Relaxed point defects in Sc9Co4Ga3 (P4/mmm)

Each is one defect in a periodic cell, named by the atoms that it adds and removes. Nearby atoms may have rearranged, and its site needn't be the most stable one. Unless it was free, the lattice is the bulk crystal's, which may come from another functional.

One Sc vacancy (Co32Ga24Sc71, net moment 2.3 μB), relaxed in r2SCAN:
127
Lattice="0 9.0472 0 9.0472 0 0 0 0 -28.0294" pbc="T T T"
Sc 2.205 0 -26.002
Sc 6.842 0 -26.002
Sc 0 2.205 -26.002
Sc 0 6.842 -26.002
Sc 4.524 2.259 -25.905
Sc 2.259 4.524 -25.905
Sc 6.788 4.524 -25.905
Sc 4.524 6.788 -25.905
Co 4.524 0 -24.516
Co 0 4.524 -24.516
Co 0 0 -24.423
Co 2.245 2.245 -24.378
Co 6.803 2.245 -24.378
Co 4.524 4.524 -24.435
Co 2.245 6.803 -24.378
Co 6.803 6.803 -24.378
Sc 2.272 0 -22.905
Sc 6.775 0 -22.905
Sc 0 2.272 -22.905
Sc 4.524 2.257 -22.874
Sc 2.257 4.524 -22.874
Sc 6.791 4.524 -22.874
Sc 0 6.775 -22.905
Sc 4.524 6.791 -22.874
Ga 0 0 -21.127
Ga 4.524 0 -21.074
Ga 2.255 2.255 -21.084
Ga 6.792 2.255 -21.084
Ga 0 4.524 -21.074
Ga 4.524 4.524 -21.089
Ga 2.255 6.792 -21.084
Ga 6.792 6.792 -21.084
Sc 2.252 0 -19.282
Sc 6.795 0 -19.282
Sc 0 2.252 -19.282
Sc 4.524 2.263 -19.283
Sc 2.263 4.524 -19.283
Sc 6.784 4.524 -19.283
Sc 0 6.795 -19.282
Sc 4.524 6.784 -19.283
Co 2.262 2.262 -17.805
Co 6.785 2.262 -17.805
Co 2.262 6.785 -17.805
Co 6.785 6.785 -17.805
Co 0 0 -17.68
Co 4.524 0 -17.702
Co 0 4.524 -17.702
Co 4.524 4.524 -17.695
Sc 2.264 0 -16.217
Sc 6.784 0 -16.217
Sc 0 2.264 -16.217
Sc 4.524 2.262 -16.218
Sc 2.262 4.524 -16.218
Sc 6.786 4.524 -16.218
Sc 0 6.784 -16.217
Sc 4.524 6.786 -16.218
Sc 0 0 -14.015
Sc 4.524 0 -14.015
Ga 2.262 2.262 -14.015
Ga 6.785 2.262 -14.015
Sc 0 4.524 -14.015
Sc 4.524 4.524 -14.015
Ga 2.262 6.785 -14.015
Ga 6.785 6.785 -14.015
Sc 2.264 0 -11.812
Sc 6.784 0 -11.812
Sc 0 2.264 -11.812
Sc 4.524 2.262 -11.811
Sc 2.262 4.524 -11.811
Sc 6.786 4.524 -11.811
Sc 0 6.784 -11.812
Sc 4.524 6.786 -11.811
Co 0 0 -10.35
Co 4.524 0 -10.327
Co 0 4.524 -10.327
Co 4.524 4.524 -10.335
Co 2.262 2.262 -10.225
Co 6.785 2.262 -10.225
Co 2.262 6.785 -10.225
Co 6.785 6.785 -10.225
Sc 2.252 0 -8.747
Sc 6.795 0 -8.747
Sc 0 2.252 -8.747
Sc 4.524 2.263 -8.747
Sc 2.263 4.524 -8.747
Sc 6.784 4.524 -8.747
Sc 0 6.795 -8.747
Sc 4.524 6.784 -8.747
Ga 4.524 0 -6.956
Ga 0 4.524 -6.956
Ga 0 0 -6.903
Ga 2.255 2.255 -6.945
Ga 6.792 2.255 -6.945
Ga 4.524 4.524 -6.941
Ga 2.255 6.792 -6.945
Ga 6.792 6.792 -6.945
Sc 4.524 2.257 -5.155
Sc 2.257 4.524 -5.155
Sc 6.791 4.524 -5.155
Sc 4.524 6.791 -5.155
Sc 2.272 0 -5.124
Sc 6.775 0 -5.124
Sc 0 2.272 -5.124
Sc 0 6.775 -5.124
Co 2.245 2.245 -3.651
Co 6.803 2.245 -3.651
Co 2.245 6.803 -3.651
Co 6.803 6.803 -3.651
Co 0 0 -3.607
Co 4.524 4.524 -3.595
Co 4.524 0 -3.514
Co 0 4.524 -3.514
Sc 4.524 2.259 -2.125
Sc 2.259 4.524 -2.125
Sc 6.788 4.524 -2.125
Sc 4.524 6.788 -2.125
Sc 2.205 0 -2.027
Sc 6.842 0 -2.027
Sc 0 2.205 -2.027
Sc 0 6.842 -2.027
Sc 4.524 0 0
Ga 2.353 2.353 0
Ga 6.694 2.353 0
Sc 0 4.524 0
Sc 4.524 4.524 0
Ga 2.353 6.694 0
Ga 6.694 6.694 0
